Relaxed structures: P63/mmc Mg(0001) on F-43m BAs(110)

13 cells of Mg(0001) on 7 of BAs(110), with [5-4-10] along [1-11]; the film is strained by +2.4% and −0.6% in the plane and −0.3% along its normal. The learned potential PET-MAD placed the film on the substrate, for up to three pairs of terminations. DFT then relaxed up to 6 Å on each side of the interface, with the rest of the substrate held and the rest of the film rigid, and the same atoms of each slab alone.

The strained slab of P63/mmc Mg(0001) alone (Mg65), relaxed in r2SCAN+rVV10:
65
Lattice="-6.7606 4.7805 0 -10.1409 -9.5609 0 0 0 24" pbc="T T F"
Mg -8.78 -8.168 6.815
Mg -13.72 -5.962 6.812
Mg -10.599 -5.594 6.813
Mg -7.479 -5.225 6.813
Mg -12.42 -3.02 6.814
Mg -9.301 -2.651 6.81
Mg -6.18 -2.282 6.812
Mg -3.059 -1.915 6.813
Mg -11.119 -0.075 6.812
Mg -7.999 0.29 6.813
Mg -4.879 0.659 6.812
Mg -1.759 1.028 6.812
Mg -6.7 3.232 6.814
Mg -10.47 -7.406 9.417
Mg -15.408 -5.2 9.418
Mg -12.295 -4.831 9.418
Mg -9.172 -4.462 9.415
Mg -6.048 -4.092 9.416
Mg -14.111 -2.252 9.418
Mg -10.989 -1.887 9.416
Mg -7.869 -1.522 9.418
Mg -4.747 -1.154 9.416
Mg -1.628 -0.785 9.417
Mg -9.685 1.055 9.418
Mg -6.568 1.42 9.417
Mg -3.448 1.788 9.418
Mg -8.778 -8.168 12
Mg -13.719 -5.962 12
Mg -10.598 -5.594 12
Mg -7.478 -5.226 12
Mg -12.419 -3.02 12
Mg -9.298 -2.652 12
Mg -6.178 -2.284 12
Mg -3.058 -1.916 12
Mg -11.118 -0.078 12
Mg -7.998 0.29 12
Mg -4.878 0.658 12
Mg -1.758 1.025 12
Mg -6.698 3.232 12
Mg -10.46 -7.41 14.585
Mg -15.4 -5.204 14.585
Mg -12.28 -4.836 14.585
Mg -9.159 -4.468 14.585
Mg -6.039 -4.101 14.585
Mg -14.1 -2.262 14.585
Mg -10.98 -1.894 14.585
Mg -7.859 -1.526 14.585
Mg -4.739 -1.159 14.585
Mg -1.619 -0.791 14.585
Mg -9.68 1.048 14.585
Mg -6.559 1.415 14.585
Mg -3.439 1.783 14.585
Mg -8.777 -8.167 17.19
Mg -13.718 -5.96 17.19
Mg -10.598 -5.592 17.19
Mg -7.477 -5.225 17.19
Mg -12.418 -3.018 17.19
Mg -9.297 -2.651 17.19
Mg -6.177 -2.283 17.19
Mg -3.057 -1.915 17.19
Mg -11.118 -0.077 17.19
Mg -7.997 0.291 17.19
Mg -4.877 0.659 17.19
Mg -1.757 1.027 17.19
Mg -6.697 3.233 17.19
